Relaxed crystal structures

BaMgVF6 (P21), relaxed in r2SCAN+U:
{"group": "P2_1", "cell": {"a": 4.713, "b": 5.509, "c": 9.554, "beta": 91.4}, "sites": [["Ba", "2a", 0.2455, 0, 0.347], ["Mg", "2a", 0.2482, 0.0192, 0.743], ["V", "2a", 0.2504, 0.4773, 0.0131], ["F", "2a", 0.1065, 0.1337, 0.0761], ["F", "2a", 0.159, 0.5501, 0.2296], ["F", "2a", 0.2534, 0.2337, 0.5797], ["F", "2a", 0.2603, 0.7529, 0.6159], ["F", "2a", 0.3616, 0.3187, 0.8322], ["F", "2a", 0.3887, 0.8183, 0.8992]]}

BaMgVF6 (P21/c), relaxed in r2SCAN+U:
{"group": "P2_1/n", "cell": {"a": 5.804, "b": 11.086, "c": 8.004, "beta": 89.94}, "sites": [["Ba", "4e", 0.5439, 0.0526, 0.2534], ["V", "4e", 0.0554, 0.1388, 1.0003], ["Mg", "4e", 0.0533, 0.1382, 0.5053], ["F", "4e", 0.2335, 0.9734, 0.034], ["F", "4e", 0.2152, 0.9753, 0.4682], ["F", "4e", 0.3748, 0.2168, 0.0421], ["F", "4e", 0.3618, 0.2073, 0.4652], ["F", "4e", 0.9855, 0.1376, 0.2583], ["F", "4e", 0.1356, 0.128, 0.7465]]}

BaMgVF6 (P312), relaxed in r2SCAN+U:
{"group": "P312", "cell": {"a": 5.409, "c": 5.546}, "sites": [["Ba", "1a", 0, 0, 0], ["Mg", "1d", "1/3", "2/3", 0.5], ["V", "1f", "2/3", "1/3", 0.5], ["F", "6l", 0.3651, 0.9869, 0.2996]]}

BaMgVF6 (C2), relaxed in r2SCAN+U:
{"group": "C2", "cell": {"a": 12.138, "b": 9.15, "c": 5.494, "beta": 115.4}, "sites": [["Ba", "2a", 0, 0.2, 0], ["Ba", "2b", 0, 0.763, 0.5], ["V", "4c", 0.2522, 0.9001, 0.2908], ["Mg", "4c", 0.2519, 0.0636, 0.7891], ["F", "4c", 0.1382, 0.0277, 0.3999], ["F", "4c", 0.1409, 0.9388, 0.885], ["F", "4c", 0.156, 0.4033, 0.287], ["F", "4c", 0.1544, 0.5655, 0.8118], ["F", "4c", 0.1493, 0.2359, 0.7818], ["F", "4c", 0.1514, 0.715, 0.2869]]}

BaMgVF6 (Cccm), relaxed in r2SCAN+U:
{"group": "Cccm", "cell": {"a": 6.774, "b": 12.706, "c": 6.134}, "sites": [["Ba", "4e", 0.25, 0.25, 0], ["Mg", "4a", 0, 0, 0.25], ["V", "4d", 0, 0.5, 0], ["F", "8l", 0.1945, 0.0087, 0], ["F", "8h", 0, 0.1519, 0.25], ["F", "8h", 0, 0.612, 0.25]]}

BaMgVF6 (P2/m), relaxed in r2SCAN+U:
{"group": "P2/m", "cell": {"a": 9.062, "b": 4.11, "c": 6.54, "beta": 92.14}, "sites": [["Ba", "1a", 0, 0, 0], ["Ba", "1e", 0.5, 0.5, 0], ["V", "2n", 0.1419, 0.5, 0.4254], ["Mg", "2m", 0.6438, 0, 0.4136], ["F", "2n", 0.2013, 0.5, 0.1323], ["F", "2m", 0.6932, 0, 0.1329], ["F", "2n", 0.9377, 0.5, 0.2789], ["F", "2m", 0.4401, 0, 0.3127], ["F", "2m", 0.1561, 0, 0.4442], ["F", "2n", 0.6528, 0.5, 0.4222]]}

BaMgVF6 (C2/c), relaxed in r2SCAN+U:
{"group": "C2/c", "cell": {"a": 7.801, "b": 12.327, "c": 10.126, "beta": 89.7}, "sites": [["Ba", "4e", 0.5, 0.6353, 0.25], ["Ba", "4e", 0, 0.5566, 0.25], ["V", "8f", 0.2525, 0.3587, 0.0754], ["Mg", "8f", 0.2545, 0.3581, 0.4313], ["F", "8f", 0.1804, 0.5075, 0.012], ["F", "8f", 0.2916, 0.4355, 0.2599], ["F", "8f", 0.2907, 0.1932, 0.1182], ["F", "8f", 0.2868, 0.2037, 0.3849], ["F", "8f", 0.5052, 0.3794, 0.0176], ["F", "8f", 0.9925, 0.3372, 0.1198]]}

BaMgVF6 (Pbcn), relaxed in r2SCAN+U:
{"group": "Pbcn", "cell": {"a": 7.794, "b": 12.374, "c": 10.103}, "sites": [["Ba", "4c", 0.5, 0.6364, 0.25], ["Ba", "4c", 0, 0.5573, 0.25], ["V", "8d", 0.2518, 0.3571, 0.0731], ["Mg", "8d", 0.2551, 0.361, 0.4282], ["F", "8d", 0.1791, 0.5019, -0.0011], ["F", "8d", 0.2913, 0.4368, 0.2556], ["F", "8d", 0.2886, 0.1929, 0.1152], ["F", "8d", 0.2893, 0.2055, 0.3831], ["F", "8d", 0.5054, 0.3797, 0.0178], ["F", "8d", 0.9917, 0.3366, 0.1199]]}

BaMgVF6 (P2/m), relaxed in r2SCAN+U:
{"group": "P2/m", "cell": {"a": 12.64, "b": 4.054, "c": 12.662, "beta": 90.15}, "sites": [["Ba", "1a", 0, 0, 0], ["Ba", "2m", 0.1907, 0, 0.3498], ["Ba", "2m", 0.3517, 0, 0.8137], ["Mg", "1e", 0.5, 0.5, 0], ["Mg", "2n", 0.0724, 0.5, 0.7861], ["Mg", "2n", 0.2157, 0.5, 0.0718], ["V", "1f", 0, 0.5, 0.5], ["V", "2n", 0.29, 0.5, 0.5807], ["V", "2n", 0.4197, 0.5, 0.286], ["F", "1c", 0, 0, 0.5], ["F", "1d", 0.5, 0, 0], ["F", "2m", 0.0739, 0, 0.7962], ["F", "2m", 0.2053, 0, 0.0739], ["F", "2m", 0.2861, 0, 0.5874], ["F", "2m", 0.4134, 0, 0.2824], ["F", "2n", 0.0231, 0.5, 0.3362], ["F", "2n", 0.0658, 0.5, 0.1309], ["F", "2n", 0.1347, 0.5, 0.9336], ["F", "2n", 0.158, 0.5, 0.4881], ["F", "2n", 0.2221, 0.5, 0.7357], ["F", "2n", 0.2633, 0.5, 0.2226], ["F", "2n", 0.3394, 0.5, 0.4246], ["F", "2n", 0.3421, 0.5, 0.9818], ["F", "2n", 0.4227, 0.5, 0.6711], ["F", "2n", 0.4952, 0.5, 0.8509]]}

BaMgVF6 (Cccm), relaxed in r2SCAN+U:
{"group": "Cccm", "cell": {"a": 6.885, "b": 12.788, "c": 6.043}, "sites": [["Ba", "4e", 0.25, 0.25, 0], ["V", "4a", 0, 0, 0.25], ["Mg", "4d", 0, 0.5, 0], ["F", "8l", 0.2124, 0.0086, 0], ["F", "8h", 0, 0.159, 0.25], ["F", "8h", 0, 0.6035, 0.25]]}

SrMgVF6 (Cccm), relaxed in r2SCAN+U:
{"group": "Cccm", "cell": {"a": 6.654, "b": 12.229, "c": 6.009}, "sites": [["Sr", "4e", 0.25, 0.25, 0], ["Mg", "4a", 0, 0, 0.25], ["V", "4d", 0, 0.5, 0], ["F", "8l", 0.1943, 0.012, 0], ["F", "8h", 0, 0.1588, 0.25], ["F", "8h", 0, 0.618, 0.25]]}

SrMgVF6 (C2/c), relaxed in r2SCAN+U:
{"group": "C2/c", "cell": {"a": 7.583, "b": 12.107, "c": 9.923, "beta": 88.45}, "sites": [["Sr", "4e", 0.5, 0.6459, 0.25], ["Sr", "4e", 0, 0.568, 0.25], ["V", "8f", 0.2542, 0.3609, 0.0797], ["Mg", "8f", 0.253, 0.3612, 0.4345], ["F", "8f", 0.1665, 0.511, 0.0288], ["F", "8f", 0.2896, 0.4491, 0.2655], ["F", "8f", 0.2922, 0.1893, 0.1179], ["F", "8f", 0.297, 0.2073, 0.3788], ["F", "8f", 0.5074, 0.3836, 0.0039], ["F", "8f", 0.991, 0.3309, 0.1231]]}

BaMgVF6 (P-31m), relaxed in r2SCAN+U:
{"group": "P-31m", "cell": {"a": 5.341, "c": 11.291}, "sites": [["Ba", "2e", 0, 0, 0.2423], ["Mg", "2c", "1/3", "2/3", 0], ["V", "2d", "1/3", "2/3", 0.5], ["F", "6k", 0.3616, 0, 0.3947], ["F", "6k", 0.3836, 0, 0.0975]]}
